Relaxed structures: Pmmn Ag3Sn(100) on F-43m InSb(110)

4 cells of Ag3Sn(100) on 4 of InSb(110), with [01-1] along [1-1-2]; the film is strained by +0.9% and −4.0% in the plane and +2.0% along its normal. The learned potential PET-MAD placed the film on the substrate, for up to three pairs of terminations. DFT then relaxed up to 6 Å on each side of the interface, with the rest of the substrate held and the rest of the film rigid, and the same atoms of each slab alone.

The strained slab of Pmmn Ag3Sn(100) alone (60 Ag and 20 Sn atoms), relaxed in r2SCAN+rVV10:
80
Lattice="4.6157 6.5275 0 -13.847 6.5275 0 0 0 24" pbc="T T F"
Sn -4.358 5.8 6.987
Sn 1.412 7.432 6.987
Sn -11.28 9.064 6.988
Sn -5.511 10.696 6.987
Ag -0.308 1.728 7.11
Ag -5.219 2.927 7.124
Ag -2.348 3.733 7.132
Ag 0.552 4.559 7.124
Ag -7.232 4.991 7.108
Ag 3.422 5.366 7.131
Ag -12.14 6.192 7.124
Ag -1.464 6.622 7.108
Ag -9.27 6.998 7.131
Ag -6.371 7.824 7.124
Ag -3.502 8.629 7.132
Ag -8.385 9.888 7.109
Ag -1.993 2.044 9.534
Ag 0.958 2.875 9.539
Sn -6.86 3.243 9.545
Sn -1.09 4.875 9.545
Ag -8.916 5.308 9.533
Ag -5.967 6.137 9.538
Sn -13.783 6.507 9.545
Ag -3.147 6.939 9.533
Ag -0.198 7.769 9.538
Sn -8.013 8.139 9.544
Ag -10.069 10.204 9.533
Ag -7.12 11.034 9.54
Ag -3.986 4.084 9.56
Ag 1.784 5.717 9.56
Ag -10.909 7.348 9.56
Ag -5.14 8.98 9.56
Ag -0.308 1.687 11.998
Ag -5.239 2.879 11.997
Ag -2.342 3.683 11.997
Ag 0.531 4.511 11.997
Ag -7.232 4.951 11.998
Ag 3.428 5.315 11.997
Sn -4.348 5.765 11.997
Ag -12.162 6.143 11.997
Ag -1.462 6.583 11.998
Ag -9.265 6.947 11.997
Sn 1.421 7.397 11.997
Ag -6.393 7.775 11.997
Ag -3.496 8.579 11.997
Sn -11.272 9.029 11.997
Ag -8.386 9.847 11.998
Sn -5.502 10.661 11.997
Ag -4.003 4.098 14.44
Sn -1.119 4.867 14.425
Ag 1.767 5.73 14.44
Ag -10.927 7.362 14.44
Sn -8.042 8.131 14.425
Ag -5.157 8.994 14.44
Sn -2.273 9.763 14.425
Sn -9.196 13.027 14.425
Ag -2.014 2.029 14.459
Ag 0.951 2.868 14.451
Ag -8.937 5.293 14.459
Ag -5.972 6.132 14.451
Ag -3.168 6.924 14.459
Ag -0.203 7.764 14.451
Ag -10.091 10.188 14.459
Ag -7.126 11.028 14.451
Ag -0.31 1.716 16.849
Ag -5.209 2.912 16.822
Ag -2.359 3.728 16.838
Ag 0.561 4.544 16.822
Ag -7.234 4.979 16.849
Ag 3.41 5.36 16.838
Ag -12.132 6.176 16.822
Ag -1.464 6.611 16.849
Ag -9.283 6.992 16.838
Ag -6.363 7.808 16.822
Ag -3.513 8.624 16.838
Ag -8.388 9.875 16.849
Sn -4.353 5.795 17.103
Sn 1.417 7.427 17.103
Sn -11.276 9.059 17.103
Sn -5.507 10.691 17.103
